Relaxed structures from a DFT study of the aqueous equilibrium [Rh(H2O)6]³⁺ ⇌ [Rh(OH)(H2O)5]²⁺ + H⁺

They can include metastable forms and fragments. Learned potentials proposed many of the starting structures.

A dissolved species (12 H, 6 O and 1 Rh atoms, charge +3, singlet), relaxed in B3LYP-D4 in a continuum of water:
19
pbc="F F F"
Rh -0.081 0.016 0.07
O -1.316 1.599 0.441
O -1.3 -1.134 1.234
O 1.079 1.261 -1.053
O 1.019 0.435 1.736
O 1.148 -1.567 -0.304
O -1.247 -0.463 -1.533
H -1.747 1.548 1.316
H -0.854 2.458 0.416
H -1.766 -1.827 0.728
H -0.828 -1.593 1.954
H 2.037 1.143 -0.905
H 0.939 1.157 -2.014
H 1.884 -0.019 1.741
H 1.213 1.386 1.838
H 0.672 -2.418 -0.364
H 1.646 -1.476 -1.139
H -0.737 -0.803 -2.294
H -1.762 0.296 -1.867

A dissolved species (12 H, 6 O and 1 Rh atoms, charge +3, singlet), relaxed in B3LYP-D4 in a continuum of water:
19
pbc="F F F"
Rh 0.001 0 -0.001
O -0.892 -0.222 1.821
O -1.803 -0.128 -0.947
O 1.805 0.128 0.944
O 0.893 0.221 -1.823
O -0.199 2.022 0.177
O 0.201 -2.023 -0.179
H -1.379 0.572 2.113
H -1.53 -0.961 1.856
H -2.522 0.331 -0.472
H -1.789 0.249 -1.847
H 1.783 -0.224 1.854
H 2.519 -0.354 0.484
H 1.528 0.962 -1.86
H 1.385 -0.571 -2.111
H -0.558 2.447 -0.625
H 0.647 2.471 0.368
H 0.553 -2.449 0.625
H -0.644 -2.471 -0.377

A dissolved species (12 H, 6 O and 1 Rh atoms, charge +3, singlet), relaxed in B3LYP-D4 in a continuum of water:
19
pbc="F F F"
Rh 0 0.002 0
O 1.728 0.563 0.926
O -1.02 0.489 1.699
O -1.685 -0.636 -0.958
O 1.065 -0.401 -1.693
O 0.258 -1.881 0.745
O -0.353 1.879 -0.718
H -1.832 1.002 1.527
H -2.219 -1.259 -0.429
H 2.315 1.099 0.359
H 1.154 -2.025 1.106
H -0.206 2.581 -0.056
H 1.903 -0.871 -1.521
H 1.569 1.095 1.729
H 0.121 -2.583 0.08
H 0.215 2.103 -1.48
H -2.283 0.097 -1.197
H 0.569 -0.956 -2.326
H -1.301 -0.297 2.206

A dissolved species (12 H, 6 O and 1 Rh atoms, charge +3, singlet), relaxed in B3LYP-D4 in a continuum of water:
19
pbc="F F F"
Rh 0.036 0.052 0.029
O -1.167 -1.546 -0.374
O 1.235 -1.178 1.127
O -1.151 0.499 1.626
O -1.108 1.298 -1.114
O 1.237 1.625 0.535
O 1.233 -0.317 -1.583
H -1.861 -1.342 -1.03
H -0.679 -2.312 -0.731
H 0.737 -1.78 1.713
H 1.859 -0.696 1.703
H -0.649 0.827 2.396
H -1.662 -0.269 1.945
H -1.291 0.954 -2.01
H -1.979 1.487 -0.715
H 0.767 2.481 0.512
H 1.996 1.722 -0.071
H 1.691 -1.178 -1.522
H 0.756 -0.325 -2.434

A dissolved species with 12 outer waters (36 H, 18 O and 1 Rh atoms, charge +3, singlet), relaxed in B3LYP-D4 in a continuum of water:
55
pbc="F F F"
Rh -0.25 -0.701 0.152
O -1.328 0.889 0.844
O -1.419 -1.931 1.317
O 0.798 0.599 -1.018
O 1.095 -0.469 1.69
O 0.83 -2.304 -0.557
O -1.599 -1.02 -1.359
H -1.549 0.838 1.831
H -0.855 1.766 0.715
H -1.316 -2.876 1.036
H -1.143 -1.889 2.275
H 1.787 0.597 -0.869
H 0.61 0.432 -1.984
H 1.933 -0.987 1.481
H 1.402 0.485 1.777
H 0.345 -3.15 -0.37
H 1.017 -2.298 -1.539
H -1.206 -0.708 -2.222
H -2.436 -0.488 -1.207
O -0.769 -4.319 0.233
H -0.433 -5.046 0.781
H -1.378 -4.726 -0.404
O -1.976 0.79 3.374
H -1.651 1.565 3.857
H -1.468 0.026 3.728
O 2.038 1.996 1.741
H 2.326 2.389 2.579
H 1.309 2.569 1.393
O 3.258 -1.739 0.863
H 2.709 -2.242 0.233
H 3.533 -0.943 0.357
O -0.126 3.238 0.689
H -0.043 3.656 -0.182
H -0.64 3.868 1.26
O 1.428 -2.43 -3.169
H 2.385 -2.38 -3.33
H 1.148 -3.273 -3.562
O -0.096 -0.168 -3.369
H 0.452 -0.953 -3.586
H -0.308 0.314 -4.207
O -3.662 0.468 -0.635
H -3.944 1.162 -1.25
H -3.03 0.901 -0.023
O 3.36 0.771 -0.331
H 3.98 1.273 -0.881
H 3.125 1.352 0.429
O -0.686 1.159 -5.673
H -1.629 1.12 -5.899
H -0.485 2.107 -5.627
O -0.454 -1.453 3.755
H 0.374 -1.156 3.322
H -0.206 -2.081 4.451
O -1.56 4.773 2.388
H -2.441 5.012 2.059
H -1.157 5.618 2.644

A dissolved species with 12 outer waters (36 H, 18 O and 1 Rh atoms, charge +3, singlet), relaxed in B3LYP-D4 in a continuum of water:
55
pbc="F F F"
Rh 0.051 0.15 0.026
O -1.078 1.852 0.057
O -1.075 -0.56 1.587
O 1.193 0.799 -1.533
O 1.293 0.947 1.443
O 1.177 -1.582 -0.068
O -1.244 -0.689 -1.341
H -1.516 1.982 0.948
H -0.572 2.706 -0.17
H -1.661 -1.315 1.277
H -0.47 -0.958 2.289
H 2.121 1.07 -1.285
H 0.793 1.513 -2.107
H 2.126 0.406 1.501
H 1.611 1.867 1.212
H 0.769 -2.351 0.441
H 1.182 -1.882 -1.014
H -0.72 -1.223 -1.991
H -1.728 0.019 -1.852
O 0.026 2.622 -3.071
H 0.295 2.69 -4
H -0.9 2.29 -3.069
O -2.382 1.477 -2.376
H -3.305 1.562 -2.66
H -2.325 1.865 -1.479
O 0.064 -3.579 1.231
H 0.299 -4.478 0.954
H -0.884 -3.442 0.99
O 0.491 -1.796 3.309
H 0.511 -2.6 2.746
H 1.395 -1.444 3.28
O -2.287 1.831 2.409
H -1.992 0.898 2.453
H -1.829 2.278 3.138
O 0.602 -2.185 -2.645
H 1.099 -1.789 -3.379
H 0.429 -3.102 -2.911
O 0.153 4.013 -0.657
H 0.247 3.764 -1.599
H 1.042 3.877 -0.252
O 3.695 1.378 -0.781
H 4.417 1.355 -1.427
H 3.862 0.65 -0.138
O 2.405 3.252 0.686
H 2.905 3.78 1.328
H 3.068 2.771 0.137
O 3.465 -0.583 1.128
H 4.028 -1.046 1.766
H 2.894 -1.257 0.705
O -2.39 -2.597 0.573
H -2.423 -2.259 -0.339
H -3.309 -2.873 0.823
O -4.846 -3.409 1.389
H -5.466 -2.683 1.564
H -5.311 -3.978 0.755

A dissolved species with 12 outer waters (36 H, 18 O and 1 Rh atoms, charge +3, singlet), relaxed in B3LYP-D4 in a continuum of water:
55
pbc="F F F"
Rh -0.793 0.102 -0.372
O -2.138 1.369 0.535
O -1.921 -1.455 0.332
O 0.244 1.721 -1.114
O 0.384 0.082 1.301
O 0.516 -1.208 -1.235
O -1.96 -0.003 -2.056
H -2.267 1.134 1.514
H -1.786 2.301 0.542
H -1.721 -2.272 -0.203
H -1.703 -1.664 1.284
H 1.244 1.591 -1.1
H 0.019 1.831 -2.076
H 1.35 -0.106 1.105
H 0.348 0.934 1.829
H 0.048 -2.064 -1.435
H 0.941 -0.878 -2.078
H -1.543 0.501 -2.802
H -2.866 0.398 -1.892
O 4.324 0.412 3.049
H 4.224 -0.172 3.818
H 5.284 0.48 2.918
O -1.045 -3.356 -1.319
H -1.582 -3.571 -2.097
H -0.698 -4.218 -0.966
O -2.307 0.9 3.1
H -2.028 -0.035 3.205
H -1.493 1.414 3.28
O 0.124 2.29 2.742
H 0.877 2.633 3.247
H -0.112 2.983 2.084
O -0.785 3.682 0.559
H -1.07 4.576 0.314
H -0.245 3.338 -0.183
O -0.381 1.413 -3.692
H -0.502 2.009 -4.446
H 0.424 0.87 -3.863
O -0.101 -5.692 -0.344
H -0.272 -5.8 0.606
H 0.862 -5.78 -0.431
O 2.826 1.284 -1.24
H 3.439 2.033 -1.183
H 3.021 0.691 -0.469
O 1.799 -0.161 -3.323
H 2.389 0.373 -2.742
H 2.376 -0.72 -3.866
O -1.16 -1.652 2.864
H -0.297 -1.26 2.627
H -0.978 -2.456 3.374
O 2.951 -0.388 0.866
H 3.167 -1.311 0.661
H 3.492 -0.144 1.664
O -4.216 1.148 -1.32
H -4.936 0.535 -1.104
H -3.767 1.334 -0.469
